Relaxed structures: FrCdCl3

One point defect at a time was put into FrCdCl3: Cd vacancy; Fr vacancy; Cd interstitial. The perfect cell has 40 atoms. Its lattice was held, and the atoms relaxed.

FrCdCl3 (Pm-3m), relaxed in r2SCAN+D3(BJ):
{"group": "Pm-3m", "cell": {"a": 5.256}, "sites": [["Cd", "1b", 0.5, 0.5, 0.5], ["Cl", "3c", 0, 0.5, 0.5], ["Fr", "1a", 0, 0, 0]]}

A neutral Cd vacancy in FrCdCl3 (Pm-3m), 40-atom cell, spin-polarized, relaxed in r2SCAN:
{"group": "Pm-3m", "cell": {"a": 10.57}, "sites": [["Cd", "1b", 0.5, 0.5, 0.5], ["Cd", "3c", 0, 0.5, 0.5], ["Cd", "3d", 0, 0, 0.5], ["Cl", "6e", 0, 0, 0.2677], ["Cl", "6f", 0.2518, 0.5, 0.5], ["Cl", "12h", 0, 0.2552, 0.5], ["Fr", "8g", 0.246, 0.246, 0.246]]}

A neutral Cd vacancy in FrCdCl3 (Pm-3m), 40-atom cell, spin-polarized, relaxed in PBEsol:
{"group": "Pm-3m", "cell": {"a": 10.449}, "sites": [["Cd", "1b", 0.5, 0.5, 0.5], ["Cd", "3c", 0, 0.5, 0.5], ["Cd", "3d", 0, 0, 0.5], ["Cl", "6e", 0, 0, 0.2676], ["Cl", "6f", 0.2523, 0.5, 0.5], ["Cl", "12h", 0, 0.2559, 0.5], ["Fr", "8g", 0.2452, 0.2452, 0.2452]]}

A neutral Cd vacancy in FrCdCl3 (Pm-3m), 40-atom cell, spin-polarized, relaxed in r2SCAN+D3(BJ):
{"group": "Pm-3m", "cell": {"a": 10.511}, "sites": [["Cd", "1b", 0.5, 0.5, 0.5], ["Cd", "3c", 0, 0.5, 0.5], ["Cd", "3d", 0, 0, 0.5], ["Cl", "6e", 0, 0, 0.2658], ["Cl", "6f", 0.2516, 0.5, 0.5], ["Cl", "12h", 0, 0.2547, 0.5], ["Fr", "8g", 0.2458, 0.2458, 0.2458]]}

A neutral Fr vacancy in FrCdCl3 (Pm-3m), 40-atom cell, spin-polarized, relaxed in r2SCAN:
{"group": "Pm-3m", "cell": {"a": 10.57}, "sites": [["Cd", "8g", 0.2477, 0.2477, 0.2477], ["Cl", "12i", 0, 0.2543, 0.2543], ["Cl", "12j", 0.251, 0.251, 0.5], ["Fr", "1b", 0.5, 0.5, 0.5], ["Fr", "3c", 0, 0.5, 0.5], ["Fr", "3d", 0, 0, 0.5]]}

A neutral Fr vacancy in FrCdCl3 (Pm-3m), 40-atom cell, spin-polarized, relaxed in PBEsol:
{"group": "Pm-3m", "cell": {"a": 10.449}, "sites": [["Cd", "8g", 0.2478, 0.2478, 0.2478], ["Cl", "12i", 0, 0.2555, 0.2555], ["Cl", "12j", 0.2512, 0.2512, 0.5], ["Fr", "1b", 0.5, 0.5, 0.5], ["Fr", "3c", 0, 0.5, 0.5], ["Fr", "3d", 0, 0, 0.5]]}

A neutral Fr vacancy in FrCdCl3 (Pm-3m), 40-atom cell, spin-polarized, relaxed in r2SCAN+D3(BJ):
{"group": "Pm-3m", "cell": {"a": 10.511}, "sites": [["Cd", "8g", 0.2477, 0.2477, 0.2477], ["Cl", "12i", 0, 0.254, 0.254], ["Cl", "12j", 0.2511, 0.2511, 0.5], ["Fr", "1b", 0.5, 0.5, 0.5], ["Fr", "3c", 0, 0.5, 0.5], ["Fr", "3d", 0, 0, 0.5]]}

A neutral Cd interstitial in FrCdCl3 (Pm-3m), 40-atom cell, relaxed in r2SCAN:
{"group": "P4/mmm", "cell": {"a": 10.57, "c": 10.57}, "sites": [["Cd", "1c", 0.5, 0.5, 0], ["Cd", "4j", 0.2431, 0.2431, 0], ["Cd", "4k", 0.2471, 0.2471, 0.5], ["Cl", "4l", 0, 0.2569, 0], ["Cl", "4m", 0, 0.2481, 0.5], ["Cl", "4n", 0.2569, 0.5, 0], ["Cl", "4o", 0.2411, 0.5, 0.5], ["Cl", "8r", 0.2551, 0.2551, 0.2481], ["Fr", "2g", 0, 0, 0.2523], ["Fr", "2h", 0.5, 0.5, 0.3048], ["Fr", "4i", 0, 0.5, 0.2556]]}

A neutral Cd interstitial in FrCdCl3 (Pm-3m), 40-atom cell, relaxed in PBEsol:
{"group": "P4/mmm", "cell": {"a": 10.449, "c": 10.449}, "sites": [["Cd", "1c", 0.5, 0.5, 0], ["Cd", "4j", 0.2433, 0.2433, 0], ["Cd", "4k", 0.2472, 0.2472, 0.5], ["Cl", "4l", 0, 0.2584, 0], ["Cl", "4m", 0, 0.2484, 0.5], ["Cl", "4n", 0.2564, 0.5, 0], ["Cl", "4o", 0.2412, 0.5, 0.5], ["Cl", "8r", 0.2555, 0.2555, 0.2483], ["Fr", "2g", 0, 0, 0.2522], ["Fr", "2h", 0.5, 0.5, 0.3059], ["Fr", "4i", 0, 0.5, 0.2564]]}

A neutral Cd interstitial in FrCdCl3 (Pm-3m), 40-atom cell, relaxed in r2SCAN+D3(BJ):
{"group": "P4/mmm", "cell": {"a": 10.511, "c": 10.511}, "sites": [["Cd", "1c", 0.5, 0.5, 0], ["Cd", "4j", 0.2433, 0.2433, 0], ["Cd", "4k", 0.2472, 0.2472, 0.5], ["Cl", "4l", 0, 0.257, 0], ["Cl", "4m", 0, 0.248, 0.5], ["Cl", "4n", 0.2557, 0.5, 0], ["Cl", "4o", 0.2407, 0.5, 0.5], ["Cl", "8r", 0.2554, 0.2554, 0.2482], ["Fr", "2g", 0, 0, 0.2521], ["Fr", "2h", 0.5, 0.5, 0.3045], ["Fr", "4i", 0, 0.5, 0.2553]]}
